Relaxed structures from a DFT study of Al on Si's site at the threading edge (a-type) dislocation in SiC (P63mc)

They can include metastable forms and reference structures, such as a clean host or a free molecule. Learned potentials proposed many of the starting structures, and made any amorphous part.

Carriers that the clean core traps (240 C and 240 Si atoms, charge -1, net moment 1 μB), relaxed in r2SCAN:
480
Lattice="13.9724 -16.1839 0.0157 16.7774 16.1839 -0.0009 0 0 10.0766" pbc="T T T"
Si 3.009 -3.273 0.006
Si 8.904 -3.334 0.009
Si 11.853 -3.2 0.008
Si 24.572 -3.048 0.013
Si 9.947 -0.524 0.007
Si 16.022 -0.381 0.008
Si 26.5 -0.405 0.015
Si 23.347 -0.293 0.03
Si 4.049 2.112 0.009
Si 7.648 2.1 0.022
Si 21.184 5.181 0.012
Si 19.652 7.717 0.004
Si 16.811 13.044 0.001
Si 13.745 13.079 -0.002
Si 4.807 -0.774 0.076
Si 7.113 -0.804 0.112
Si 19.154 -0.246 0.075
C 14.846 -13.965 1.899
C 10.426 -11.254 1.89
C 13.496 -11.274 1.898
C 16.63 -11.308 1.907
C 8.995 -8.601 1.885
C 12.037 -8.607 1.893
C 15.118 -8.586 1.9
C 18.235 -8.557 1.906
C 21.332 -8.533 1.909
C 7.483 -6.015 1.877
C 10.502 -5.967 1.888
C 13.53 -5.905 1.895
C 16.619 -5.839 1.899
C 19.763 -5.712 1.911
C 22.895 -5.739 1.907
C 5.958 -3.476 1.851
C 8.907 -3.369 1.885
C 3.024 -3.267 1.888
C 11.851 -3.226 1.896
C 14.883 -3.165 1.897
C 24.618 -3.077 1.908
C 18.016 -3.046 1.904
C 21.377 -2.89 1.898
C 7.297 -0.763 1.937
C 4.678 -0.683 1.926
C 1.839 -0.494 1.875
C 10.03 -0.547 1.886
C 12.962 -0.456 1.89
C 15.961 -0.392 1.894
C 26.547 -0.415 1.902
C 29.598 -0.445 1.898
C 23.485 -0.314 1.9
C 18.902 -0.12 1.891
C 4.107 2.099 1.896
C 7.503 2.059 1.904
C 10.772 2.215 1.893
C 13.874 2.299 1.882
C 25.495 2.304 1.883
C 28.516 2.25 1.893
C 16.839 2.407 1.862
C 22.576 2.459 1.873
C 19.735 2.562 1.854
C 5.819 4.82 1.893
C 8.975 4.89 1.901
C 12.1 4.976 1.891
C 15.153 5.04 1.882
C 24.186 5.015 1.881
C 18.156 5.104 1.876
C 21.181 5.124 1.882
C 22.722 7.641 1.879
C 10.467 7.678 1.892
C 13.562 7.7 1.887
C 16.611 7.716 1.883
C 19.652 7.686 1.881
C 21.201 10.211 1.876
C 18.179 10.327 1.884
C 12.056 10.388 1.888
C 15.139 10.376 1.886
C 16.82 13.03 1.887
C 13.767 13.061 1.889
Si 13.21 -14.861 2.527
Si 11.918 -12.163 2.525
Si 15.018 -12.182 2.523
Si 10.498 -9.497 2.525
Si 13.566 -9.493 2.526
Si 16.673 -9.487 2.525
Si 19.79 -9.5 2.525
Si 8.999 -6.867 2.524
Si 5.947 -6.828 2.523
Si 12.03 -6.84 2.525
Si 15.097 -6.781 2.525
Si 18.219 -6.698 2.527
Si 21.327 -6.663 2.53
Si 4.45 -4.255 2.516
Si 7.455 -4.3 2.516
Si 10.422 -4.216 2.522
Si 13.413 -4.118 2.524
Si 16.513 -4.025 2.525
Si 26.136 -4.005 2.534
Si 22.954 -3.895 2.546
Si 19.728 -3.814 2.539
Si 5.978 -1.775 2.511
Si 8.728 -1.624 2.521
Si 3.192 -1.506 2.534
Si 11.568 -1.439 2.521
Si 14.553 -1.374 2.517
Si 17.652 -1.251 2.52
Si 24.918 -1.302 2.541
Si 28.008 -1.347 2.532
Si 5.712 0.976 2.471
Si 9.284 1.176 2.505
Si 2.371 1.256 2.505
Si 12.437 1.32 2.513
Si 15.47 1.39 2.511
Si 23.932 1.444 2.527
Si 26.923 1.354 2.528
Si 18.382 1.548 2.492
Si 4.21 3.918 2.5
Si 7.42 3.898 2.5
Si 10.591 4.02 2.51
Si 13.681 4.09 2.513
Si 25.644 4.066 2.523
Si 16.695 4.161 2.51
Si 22.645 4.19 2.53
Si 19.682 4.263 2.525
Si 8.928 6.73 2.515
Si 24.228 6.748 2.523
Si 12.033 6.78 2.516
Si 15.099 6.81 2.517
Si 18.128 6.835 2.52
Si 21.181 6.833 2.525
Si 19.666 9.408 2.522
Si 10.475 9.504 2.517
Si 13.585 9.485 2.518
Si 16.64 9.469 2.52
Si 15.257 12.147 2.519
Si 18.269 12.076 2.522
Si 17.066 14.804 2.516
Si 21.821 -1.092 2.631
Si 21.1 1.597 2.61
C 5.959 -1.864 4.328
C 13.259 -14.865 4.426
C 11.941 -12.17 4.421
C 15.036 -12.185 4.424
C 10.506 -9.505 4.416
C 13.574 -9.5 4.422
C 16.678 -9.491 4.428
C 19.792 -9.517 4.434
C 9.002 -6.877 4.407
C 12.029 -6.852 4.416
C 5.945 -6.835 4.403
C 15.093 -6.788 4.425
C 18.218 -6.709 4.434
C 21.327 -6.683 4.437
C 4.444 -4.281 4.388
C 7.456 -4.329 4.393
C 10.418 -4.242 4.406
C 13.392 -4.133 4.419
C 16.495 -4.033 4.43
C 26.164 -4.016 4.435
C 19.734 -3.82 4.443
C 8.756 -1.702 4.402
C 3.236 -1.527 4.408
C 11.529 -1.467 4.415
C 14.509 -1.397 4.414
C 28.063 -1.358 4.426
C 17.604 -1.275 4.411
C 21.945 -1.26 4.402
C 24.979 -1.307 4.429
C 5.653 1.057 4.415
C 9.257 1.175 4.422
C 2.408 1.26 4.416
C 12.381 1.308 4.418
C 26.972 1.346 4.422
C 15.406 1.375 4.413
C 23.968 1.418 4.412
C 18.302 1.585 4.393
C 21.09 1.644 4.401
C 4.213 3.926 4.411
C 7.41 3.87 4.414
C 10.576 4.007 4.415
C 13.659 4.074 4.414
C 25.661 4.055 4.417
C 16.67 4.16 4.408
C 22.662 4.199 4.407
C 19.653 4.288 4.401
C 8.922 6.711 4.418
C 12.031 6.765 4.416
C 15.093 6.804 4.412
C 18.117 6.84 4.404
C 21.178 6.834 4.402
C 24.234 6.75 4.409
C 19.663 9.401 4.4
C 10.488 9.477 4.422
C 13.595 9.477 4.415
C 16.645 9.466 4.408
C 15.284 12.138 4.411
C 18.288 12.067 4.401
C 17.118 14.789 4.412
C 22.983 -3.962 4.454
Si 14.874 -13.971 5.047
Si 10.436 -11.267 5.045
Si 13.508 -11.283 5.044
Si 16.635 -11.312 5.04
Si 8.997 -8.61 5.044
Si 12.039 -8.617 5.044
Si 15.119 -8.591 5.043
Si 18.237 -8.565 5.044
Si 21.332 -8.543 5.046
Si 7.479 -6.034 5.043
Si 10.498 -5.984 5.044
Si 13.521 -5.914 5.043
Si 16.613 -5.842 5.045
Si 19.765 -5.719 5.043
Si 5.954 -3.522 5.046
Si 8.898 -3.425 5.049
Si 3.048 -3.283 5.035
Si 11.824 -3.243 5.042
Si 14.856 -3.172 5.042
Si 24.643 -3.078 5.049
Si 18.005 -3.043 5.046
Si 4.793 -0.7 5.002
Si 12.906 -0.47 5.045
Si 15.911 -0.389 5.04
Si 26.595 -0.426 5.046
Si 23.478 -0.345 5.025
Si 18.859 -0.065 5.029
Si 7.496 2.017 5.038
Si 4.105 2.113 5.022
Si 10.749 2.208 5.038
Si 28.545 2.238 5.047
Si 13.84 2.282 5.041
Si 25.507 2.281 5.047
Si 16.799 2.401 5.048
Si 22.568 2.434 5.03
Si 19.718 2.553 5.032
Si 5.818 4.809 5.03
Si 8.968 4.868 5.027
Si 12.092 4.962 5.033
Si 15.142 5.03 5.037
Si 24.191 5.008 5.043
Si 18.143 5.104 5.04
Si 21.175 5.106 5.033
Si 22.718 7.629 5.041
Si 10.472 7.661 5.033
Si 13.563 7.692 5.036
Si 16.61 7.713 5.038
Si 19.649 7.677 5.038
Si 21.198 10.196 5.04
Si 18.187 10.32 5.037
Si 12.069 10.381 5.037
Si 15.152 10.371 5.037
Si 16.851 13.021 5.036
Si 13.799 13.057 5.035
Si 22.913 -5.767 5.051
Si 21.44 -2.91 5.054
Si 7.272 -1.025 5.098
Si 9.964 -0.563 5.063
Si 1.914 -0.503 5.057
Si 29.655 -0.454 5.054
C 14.865 -13.966 6.941
C 13.503 -11.27 6.934
C 16.627 -11.305 6.935
C 10.437 -11.25 6.931
C 9.004 -8.582 6.925
C 12.039 -8.598 6.931
C 15.117 -8.584 6.937
C 18.235 -8.571 6.943
C 21.333 -8.544 6.946
C 7.485 -6.001 6.917
C 10.495 -5.949 6.926
C 13.522 -5.897 6.934
C 16.616 -5.843 6.942
C 19.755 -5.734 6.945
C 5.954 -3.5 6.908
C 8.871 -3.352 6.915
C 3.041 -3.28 6.905
C 11.816 -3.219 6.927
C 14.863 -3.162 6.933
C 18.007 -3.063 6.943
C 24.602 -3.064 6.949
C 5.133 -0.784 6.875
C 6.773 -0.809 6.889
C 2.037 -0.508 6.939
C 9.806 -0.549 6.94
C 12.87 -0.465 6.932
C 29.681 -0.45 6.942
C 15.91 -0.408 6.924
C 26.603 -0.419 6.938
C 18.94 -0.298 6.881
C 23.556 -0.338 6.914
C 4.106 2.116 6.925
C 7.583 2.091 6.936
C 10.792 2.23 6.934
C 28.541 2.247 6.936
C 13.871 2.295 6.931
C 25.516 2.299 6.933
C 16.859 2.369 6.93
C 22.625 2.54 6.898
C 19.734 2.585 6.902
C 5.829 4.8 6.931
C 8.993 4.902 6.923
C 12.107 4.986 6.926
C 15.16 5.036 6.925
C 24.204 5.05 6.923
C 18.154 5.12 6.918
C 21.18 5.17 6.903
C 10.469 7.683 6.93
C 13.566 7.706 6.927
C 16.612 7.728 6.921
C 19.647 7.708 6.914
C 22.724 7.667 6.917
C 21.197 10.221 6.914
C 18.183 10.337 6.917
C 12.055 10.397 6.931
C 15.146 10.386 6.925
C 16.848 13.033 6.92
C 13.781 13.067 6.925
C 22.883 -5.738 6.954
C 21.32 -2.873 6.961
Si 4.58 -2.493 7.546
Si 22.327 0.84 7.543
Si 20.114 0.899 7.546
Si 16.52 -13.108 7.569
Si 13.353 -13.049 7.567
Si 11.986 -10.371 7.565
Si 15.081 -10.387 7.564
Si 18.228 -10.425 7.566
Si 8.959 -10.32 7.566
Si 7.488 -7.717 7.564
Si 10.52 -7.706 7.565
Si 13.566 -7.689 7.564
Si 16.663 -7.664 7.564
Si 19.778 -7.601 7.565
Si 22.877 -7.582 7.572
Si 5.957 -5.185 7.564
Si 8.963 -5.098 7.568
Si 11.968 -5.004 7.563
Si 15.026 -4.96 7.563
Si 18.139 -4.875 7.563
Si 24.489 -4.861 7.569
Si 21.316 -4.762 7.57
Si 7.343 -2.548 7.57
Si 10.248 -2.331 7.564
Si 13.26 -2.254 7.561
Si 16.335 -2.192 7.56
Si 26.253 -2.191 7.568
Si 19.519 -2.052 7.552
Si 23.075 -2.076 7.57
Si 3.757 0.341 7.566
Si 8.089 0.338 7.586
Si 0.56 0.446 7.56
Si 11.235 0.453 7.568
Si 14.297 0.515 7.564
Si 25.153 0.532 7.566
Si 28.206 0.478 7.57
Si 17.302 0.6 7.56
Si 5.838 2.93 7.568
Si 9.124 3.094 7.557
Si 12.278 3.194 7.559
Si 27.067 3.169 7.566
Si 15.318 3.259 7.563
Si 24.12 3.316 7.563
Si 18.25 3.388 7.563
Si 21.191 3.472 7.553
Si 7.388 5.78 7.553
Si 10.52 5.864 7.554
Si 13.613 5.919 7.557
Si 16.64 5.975 7.56
Si 19.658 5.99 7.56
Si 22.712 5.95 7.563
Si 21.188 8.507 7.56
Si 12.02 8.6 7.556
Si 15.097 8.615 7.557
Si 18.142 8.592 7.558
Si 19.728 11.158 7.557
Si 13.634 11.288 7.555
Si 16.704 11.263 7.556
Si 18.423 13.902 7.555
Si 15.38 13.96 7.554
C 8.949 -10.313 9.448
C 7.491 -7.7 9.444
C 5.961 -5.153 9.435
C 4.523 -2.479 9.429
C 7.4 -2.505 9.436
C 3.568 0.37 9.435
C 8.284 0.377 9.442
C 11.341 0.476 9.449
C 17.439 0.614 9.439
C 22.038 0.847 9.436
C 20.405 0.888 9.433
C 15.357 3.278 9.443
C 24.09 3.319 9.437
C 18.292 3.392 9.429
C 21.199 3.521 9.421
C 16.653 5.981 9.444
C 19.662 6.009 9.439
C 22.717 5.971 9.44
C 21.194 8.522 9.442
C 15.095 8.622 9.45
C 18.139 8.601 9.445
C 19.715 11.165 9.446
C 16.688 11.273 9.45
C 18.375 13.914 9.447
C 15.334 13.968 9.449
C 14.437 -15.724 9.459
C 16.492 -13.098 9.472
C 13.319 -13.038 9.462
C 11.975 -10.361 9.457
C 15.071 -10.379 9.466
C 18.228 -10.427 9.473
C 10.521 -7.697 9.453
C 13.568 -7.678 9.461
C 16.665 -7.659 9.467
C 19.776 -7.594 9.473
C 22.877 -7.578 9.475
C 8.979 -5.08 9.45
C 11.983 -4.988 9.458
C 15.041 -4.948 9.462
C 18.149 -4.867 9.467
C 24.476 -4.856 9.47
C 21.314 -4.766 9.477
C 10.297 -2.306 9.453
C 13.308 -2.238 9.458
C 16.383 -2.179 9.463
C 26.21 -2.185 9.469
C 23.028 -2.083 9.475
C 19.572 -2.048 9.481
C 14.386 0.534 9.453
C 25.035 0.549 9.461
C 28.129 0.489 9.462
C 5.842 2.889 9.466
C 9.155 3.111 9.465
C 12.316 3.211 9.455
C 27.034 3.183 9.452
C 7.388 5.78 9.46
C 10.529 5.875 9.458
C 13.625 5.932 9.451
C 12.018 8.607 9.454
C 13.617 11.295 9.452
Si 14.814 -13.961 10.086
Si 13.482 -11.264 10.084
Si 16.612 -11.299 10.086
Si 10.415 -11.242 10.083
Si 8.995 -8.578 10.083
Si 12.034 -8.591 10.082
Si 15.113 -8.576 10.083
Si 18.235 -8.563 10.084
Si 21.333 -8.533 10.087
Si 7.484 -5.981 10.082
Si 10.503 -5.942 10.083
Si 13.534 -5.884 10.082
Si 16.627 -5.829 10.081
Si 19.756 -5.728 10.088
Si 22.881 -5.726 10.086
Si 5.954 -3.437 10.065
Si 14.9 -3.142 10.082
Si 18.041 -3.038 10.082
Si 21.316 -2.892 10.082
Si 1.905 -0.497 10.069
Si 12.962 -0.445 10.082
Si 29.595 -0.441 10.088
Si 10.849 2.243 10.079
Si 13.933 2.31 10.074
Si 25.459 2.311 10.081
Si 28.488 2.254 10.084
Si 16.928 2.38 10.065
Si 22.559 2.519 10.083
Si 19.814 2.561 10.075
Si 5.83 4.801 10.07
Si 9.008 4.917 10.077
Si 12.128 4.998 10.075
Si 15.183 5.046 10.074
Si 24.182 5.043 10.082
Si 18.183 5.115 10.078
Si 10.474 7.694 10.073
Si 13.569 7.715 10.074
Si 16.618 7.728 10.077
Si 22.726 7.674 10.081
Si 21.201 10.24 10.079
Si 18.172 10.34 10.078
Si 12.044 10.409 10.073
Si 15.134 10.392 10.075

Carriers that the clean core traps (240 C and 240 Si atoms, charge -1, net moment 1 μB), relaxed in r2SCAN:
480
Lattice="13.9724 -16.1839 0.0157 16.7774 16.1839 -0.0009 0 0 10.0766" pbc="T T T"
Si 3.009 -3.273 0.007
Si 8.904 -3.334 0.009
Si 11.853 -3.199 0.008
Si 24.572 -3.048 0.013
Si 9.947 -0.524 0.007
Si 16.022 -0.381 0.007
Si 26.5 -0.405 0.015
Si 23.347 -0.292 0.03
Si 4.049 2.112 0.01
Si 7.648 2.1 0.022
Si 21.185 5.181 0.012
Si 19.652 7.717 0.004
Si 18.172 10.34 0.002
Si 16.811 13.044 0.001
Si 13.745 13.079 -0.001
Si 4.808 -0.774 0.077
Si 7.113 -0.805 0.111
Si 19.153 -0.246 0.073
C 14.846 -13.964 1.9
C 10.426 -11.254 1.89
C 13.496 -11.274 1.898
C 16.629 -11.308 1.907
C 8.995 -8.601 1.885
C 12.037 -8.607 1.893
C 15.118 -8.585 1.9
C 18.235 -8.557 1.906
C 21.332 -8.533 1.909
C 7.483 -6.015 1.878
C 10.502 -5.967 1.888
C 13.53 -5.905 1.895
C 16.619 -5.839 1.899
C 19.763 -5.711 1.911
C 22.895 -5.739 1.907
C 5.958 -3.476 1.851
C 8.907 -3.369 1.885
C 3.024 -3.267 1.889
C 11.851 -3.226 1.896
C 14.883 -3.165 1.897
C 24.618 -3.077 1.908
C 18.016 -3.046 1.903
C 21.377 -2.89 1.898
C 7.297 -0.766 1.935
C 4.678 -0.683 1.927
C 1.839 -0.494 1.876
C 10.03 -0.546 1.886
C 12.962 -0.456 1.89
C 15.961 -0.392 1.893
C 26.547 -0.415 1.902
C 29.598 -0.445 1.898
C 23.486 -0.314 1.9
C 18.901 -0.12 1.89
C 4.106 2.1 1.896
C 7.503 2.058 1.904
C 10.772 2.215 1.893
C 28.516 2.25 1.893
C 13.874 2.299 1.882
C 25.495 2.304 1.883
C 16.839 2.406 1.861
C 22.577 2.459 1.872
C 19.736 2.562 1.852
C 5.819 4.82 1.893
C 8.975 4.89 1.901
C 12.1 4.976 1.891
C 15.153 5.04 1.881
C 24.186 5.015 1.881
C 18.157 5.103 1.875
C 21.181 5.123 1.881
C 22.722 7.641 1.879
C 10.467 7.678 1.893
C 13.562 7.7 1.887
C 16.611 7.716 1.883
C 19.652 7.686 1.88
C 21.201 10.211 1.876
C 18.179 10.327 1.884
C 12.056 10.388 1.889
C 15.139 10.376 1.886
C 16.82 13.029 1.888
C 13.767 13.061 1.889
Si 13.21 -14.86 2.527
Si 11.918 -12.163 2.526
Si 15.018 -12.181 2.524
Si 10.498 -9.496 2.525
Si 13.566 -9.493 2.526
Si 16.673 -9.487 2.526
Si 19.79 -9.5 2.525
Si 8.999 -6.867 2.524
Si 5.947 -6.829 2.523
Si 12.03 -6.84 2.525
Si 15.097 -6.781 2.525
Si 18.219 -6.698 2.527
Si 21.327 -6.663 2.53
Si 4.45 -4.255 2.516
Si 7.455 -4.3 2.516
Si 10.422 -4.216 2.522
Si 13.413 -4.118 2.524
Si 16.513 -4.025 2.525
Si 26.136 -4.005 2.535
Si 22.954 -3.895 2.546
Si 19.728 -3.814 2.539
Si 5.977 -1.775 2.511
Si 8.728 -1.624 2.521
Si 3.192 -1.506 2.534
Si 11.568 -1.439 2.521
Si 14.553 -1.374 2.517
Si 17.652 -1.251 2.52
Si 24.918 -1.302 2.541
Si 28.009 -1.347 2.532
Si 5.71 0.977 2.471
Si 9.284 1.177 2.505
Si 2.37 1.256 2.506
Si 12.437 1.32 2.513
Si 15.47 1.39 2.51
Si 23.932 1.444 2.527
Si 26.924 1.354 2.528
Si 18.382 1.548 2.491
Si 4.21 3.918 2.501
Si 7.42 3.898 2.5
Si 10.591 4.02 2.51
Si 13.681 4.09 2.513
Si 25.644 4.066 2.523
Si 16.695 4.16 2.51
Si 22.645 4.19 2.53
Si 19.682 4.263 2.524
Si 8.928 6.73 2.515
Si 24.228 6.748 2.523
Si 12.033 6.78 2.516
Si 15.099 6.81 2.517
Si 18.129 6.834 2.52
Si 21.181 6.833 2.525
Si 19.666 9.408 2.522
Si 10.476 9.504 2.518
Si 13.585 9.485 2.518
Si 16.64 9.468 2.52
Si 15.258 12.146 2.519
Si 18.269 12.076 2.522
Si 17.066 14.804 2.517
Si 21.821 -1.092 2.631
Si 21.101 1.596 2.609
C 5.959 -1.863 4.328
C 13.259 -14.865 4.427
C 11.941 -12.17 4.421
C 15.036 -12.185 4.424
C 10.506 -9.505 4.416
C 13.574 -9.499 4.422
C 16.678 -9.491 4.428
C 19.792 -9.517 4.434
C 9.002 -6.877 4.408
C 12.029 -6.851 4.417
C 5.945 -6.835 4.404
C 15.093 -6.788 4.425
C 18.218 -6.709 4.434
C 21.328 -6.683 4.437
C 4.444 -4.282 4.389
C 7.456 -4.329 4.393
C 10.418 -4.242 4.406
C 13.391 -4.133 4.419
C 16.495 -4.033 4.43
C 26.165 -4.016 4.435
C 19.734 -3.82 4.443
C 8.755 -1.701 4.402
C 3.236 -1.527 4.409
C 11.529 -1.467 4.415
C 14.509 -1.397 4.413
C 28.063 -1.358 4.427
C 17.604 -1.276 4.41
C 21.946 -1.261 4.402
C 24.98 -1.307 4.429
C 5.653 1.056 4.416
C 9.257 1.175 4.422
C 2.408 1.26 4.417
C 12.38 1.308 4.418
C 26.972 1.346 4.422
C 15.405 1.375 4.413
C 23.968 1.418 4.412
C 18.302 1.585 4.391
C 21.091 1.644 4.4
C 4.213 3.926 4.411
C 7.41 3.87 4.415
C 10.576 4.007 4.415
C 13.659 4.074 4.413
C 25.661 4.055 4.417
C 16.67 4.16 4.407
C 22.662 4.199 4.407
C 19.654 4.287 4.4
C 8.922 6.711 4.419
C 12.031 6.765 4.416
C 15.093 6.804 4.411
C 18.117 6.84 4.404
C 21.178 6.834 4.402
C 24.234 6.75 4.409
C 19.663 9.401 4.4
C 10.489 9.477 4.422
C 13.595 9.477 4.415
C 16.646 9.466 4.408
C 15.285 12.138 4.411
C 18.288 12.067 4.402
C 17.118 14.789 4.413
C 22.984 -3.963 4.454
Si 14.874 -13.971 5.047
Si 10.436 -11.267 5.045
Si 13.508 -11.283 5.044
Si 16.635 -11.312 5.04
Si 8.997 -8.61 5.044
Si 12.039 -8.617 5.044
Si 15.119 -8.591 5.043
Si 18.237 -8.565 5.044
Si 21.332 -8.543 5.047
Si 7.479 -6.034 5.043
Si 10.497 -5.984 5.044
Si 13.521 -5.914 5.044
Si 16.613 -5.842 5.045
Si 19.765 -5.719 5.043
Si 5.954 -3.522 5.046
Si 8.898 -3.424 5.049
Si 3.048 -3.283 5.035
Si 11.824 -3.242 5.042
Si 14.856 -3.172 5.042
Si 24.643 -3.078 5.049
Si 18.005 -3.043 5.046
Si 4.792 -0.7 5.002
Si 12.906 -0.47 5.045
Si 15.91 -0.389 5.039
Si 26.595 -0.426 5.047
Si 23.479 -0.345 5.026
Si 18.859 -0.066 5.028
Si 7.496 2.017 5.038
Si 4.105 2.113 5.022
Si 10.749 2.208 5.038
Si 28.545 2.238 5.048
Si 13.84 2.282 5.04
Si 25.508 2.281 5.048
Si 16.799 2.401 5.047
Si 22.568 2.434 5.03
Si 19.718 2.552 5.031
Si 5.818 4.809 5.03
Si 8.968 4.868 5.027
Si 12.091 4.962 5.033
Si 15.142 5.03 5.037
Si 24.191 5.008 5.044
Si 18.143 5.103 5.039
Si 21.175 5.106 5.033
Si 22.718 7.629 5.042
Si 10.472 7.661 5.033
Si 13.563 7.692 5.036
Si 16.61 7.712 5.038
Si 19.649 7.677 5.038
Si 21.198 10.196 5.041
Si 18.188 10.32 5.037
Si 12.069 10.381 5.037
Si 15.152 10.371 5.037
Si 16.851 13.021 5.037
Si 13.799 13.057 5.035
Si 22.913 -5.768 5.051
Si 21.441 -2.91 5.054
Si 7.271 -1.023 5.098
Si 9.963 -0.563 5.063
Si 1.914 -0.503 5.057
Si 29.655 -0.454 5.054
C 14.865 -13.966 6.942
C 13.503 -11.27 6.934
C 16.627 -11.305 6.936
C 10.437 -11.25 6.931
C 9.004 -8.582 6.925
C 12.039 -8.598 6.931
C 15.117 -8.584 6.937
C 18.235 -8.571 6.944
C 21.333 -8.544 6.946
C 7.485 -6.001 6.918
C 10.495 -5.949 6.926
C 13.522 -5.897 6.934
C 16.616 -5.843 6.942
C 19.755 -5.734 6.945
C 5.954 -3.5 6.908
C 8.871 -3.352 6.915
C 3.041 -3.28 6.905
C 11.816 -3.219 6.927
C 14.863 -3.162 6.933
C 18.007 -3.063 6.943
C 24.603 -3.065 6.949
C 5.133 -0.784 6.876
C 6.773 -0.808 6.889
C 2.037 -0.508 6.939
C 9.806 -0.549 6.94
C 12.87 -0.465 6.931
C 29.681 -0.45 6.942
C 15.909 -0.408 6.923
C 26.604 -0.42 6.938
C 18.939 -0.298 6.881
C 23.557 -0.338 6.914
C 4.106 2.116 6.926
C 7.583 2.091 6.936
C 10.792 2.23 6.934
C 28.541 2.247 6.937
C 13.871 2.295 6.93
C 25.516 2.299 6.934
C 16.859 2.369 6.929
C 22.626 2.54 6.897
C 19.735 2.584 6.901
C 5.829 4.8 6.932
C 8.993 4.903 6.923
C 12.107 4.986 6.926
C 15.16 5.036 6.924
C 24.204 5.05 6.923
C 18.154 5.12 6.917
C 21.18 5.17 6.903
C 10.47 7.683 6.93
C 13.566 7.706 6.927
C 16.612 7.727 6.921
C 19.647 7.708 6.914
C 22.724 7.667 6.917
C 21.197 10.221 6.914
C 18.183 10.337 6.917
C 12.056 10.397 6.931
C 15.146 10.386 6.925
C 16.849 13.033 6.921
C 13.781 13.067 6.925
C 22.884 -5.738 6.954
C 21.32 -2.873 6.961
Si 4.58 -2.493 7.547
Si 22.327 0.839 7.542
Si 20.115 0.899 7.545
Si 16.52 -13.108 7.569
Si 13.353 -13.049 7.567
Si 11.986 -10.371 7.565
Si 15.081 -10.387 7.565
Si 18.228 -10.425 7.566
Si 8.959 -10.32 7.566
Si 7.488 -7.717 7.564
Si 10.52 -7.706 7.565
Si 13.566 -7.689 7.564
Si 16.663 -7.664 7.564
Si 19.778 -7.601 7.566
Si 22.877 -7.582 7.572
Si 5.957 -5.185 7.564
Si 8.963 -5.098 7.568
Si 11.968 -5.004 7.563
Si 15.026 -4.96 7.563
Si 18.139 -4.875 7.563
Si 24.489 -4.861 7.569
Si 21.316 -4.762 7.57
Si 7.343 -2.547 7.569
Si 10.248 -2.33 7.564
Si 13.259 -2.254 7.561
Si 16.335 -2.192 7.559
Si 26.254 -2.191 7.568
Si 19.519 -2.052 7.551
Si 23.076 -2.077 7.57
Si 3.757 0.342 7.567
Si 8.089 0.338 7.586
Si 0.56 0.446 7.56
Si 11.235 0.453 7.568
Si 14.297 0.515 7.564
Si 25.154 0.533 7.566
Si 28.207 0.478 7.57
Si 17.302 0.6 7.558
Si 5.838 2.93 7.569
Si 9.124 3.094 7.557
Si 12.278 3.194 7.559
Si 27.067 3.169 7.567
Si 15.318 3.259 7.563
Si 24.12 3.316 7.563
Si 18.251 3.388 7.562
Si 21.192 3.472 7.553
Si 7.388 5.78 7.553
Si 10.52 5.864 7.554
Si 13.613 5.919 7.556
Si 22.712 5.95 7.563
Si 16.641 5.974 7.559
Si 19.658 5.989 7.56
Si 21.188 8.507 7.56
Si 12.02 8.6 7.556
Si 15.097 8.614 7.557
Si 18.142 8.592 7.558
Si 19.728 11.158 7.557
Si 13.634 11.288 7.555
Si 16.704 11.263 7.556
Si 18.424 13.902 7.556
Si 15.38 13.96 7.554
C 8.949 -10.313 9.449
C 7.491 -7.7 9.444
C 5.961 -5.153 9.436
C 4.523 -2.478 9.43
C 7.4 -2.505 9.435
C 3.569 0.37 9.435
C 8.284 0.377 9.442
C 11.341 0.476 9.449
C 17.439 0.614 9.438
C 22.038 0.847 9.436
C 20.405 0.887 9.432
C 15.357 3.278 9.443
C 24.091 3.319 9.437
C 18.293 3.391 9.427
C 21.2 3.521 9.42
C 16.653 5.98 9.444
C 19.663 6.009 9.439
C 22.717 5.971 9.44
C 21.194 8.521 9.442
C 15.095 8.621 9.45
C 18.139 8.6 9.445
C 19.715 11.165 9.447
C 18.375 13.914 9.447
C 15.335 13.968 9.45
C 14.437 -15.724 9.46
C 16.492 -13.098 9.472
C 13.319 -13.038 9.463
C 11.975 -10.361 9.458
C 15.071 -10.379 9.466
C 18.228 -10.427 9.473
C 10.521 -7.697 9.453
C 13.568 -7.678 9.461
C 16.665 -7.659 9.467
C 19.776 -7.594 9.473
C 22.877 -7.578 9.475
C 8.979 -5.08 9.45
C 11.983 -4.988 9.458
C 15.041 -4.948 9.461
C 18.149 -4.867 9.467
C 24.477 -4.856 9.47
C 21.314 -4.766 9.477
C 10.297 -2.306 9.453
C 13.308 -2.238 9.458
C 16.383 -2.179 9.462
C 26.21 -2.185 9.469
C 23.028 -2.083 9.475
C 19.572 -2.048 9.48
C 14.386 0.534 9.453
C 25.036 0.549 9.461
C 28.129 0.489 9.462
C 5.842 2.889 9.466
C 9.155 3.111 9.465
C 12.316 3.212 9.455
C 27.034 3.183 9.453
C 7.388 5.781 9.46
C 10.529 5.875 9.458
C 13.625 5.932 9.451
C 12.018 8.607 9.454
C 13.617 11.295 9.452
C 16.688 11.273 9.45
Si 14.814 -13.961 10.086
Si 13.482 -11.264 10.084
Si 16.612 -11.299 10.086
Si 10.415 -11.242 10.083
Si 8.995 -8.578 10.083
Si 12.034 -8.591 10.083
Si 15.113 -8.576 10.083
Si 18.235 -8.563 10.084
Si 21.333 -8.533 10.087
Si 7.484 -5.981 10.082
Si 10.503 -5.942 10.083
Si 13.534 -5.884 10.082
Si 16.627 -5.829 10.08
Si 19.756 -5.728 10.088
Si 22.881 -5.726 10.086
Si 5.954 -3.437 10.065
Si 14.9 -3.142 10.082
Si 18.041 -3.038 10.082
Si 21.316 -2.891 10.082
Si 1.906 -0.497 10.069
Si 12.962 -0.445 10.082
Si 29.596 -0.441 10.089
Si 10.849 2.243 10.079
Si 13.933 2.31 10.074
Si 25.459 2.311 10.081
Si 28.488 2.254 10.084
Si 16.928 2.38 10.064
Si 22.56 2.519 10.083
Si 19.815 2.561 10.074
Si 5.83 4.801 10.07
Si 9.008 4.917 10.077
Si 12.128 4.998 10.075
Si 15.183 5.046 10.073
Si 24.182 5.043 10.082
Si 18.183 5.115 10.078
Si 10.474 7.694 10.073
Si 13.569 7.715 10.074
Si 16.618 7.728 10.077
Si 22.726 7.674 10.081
Si 21.201 10.24 10.08
Si 12.044 10.409 10.073
Si 15.134 10.392 10.075
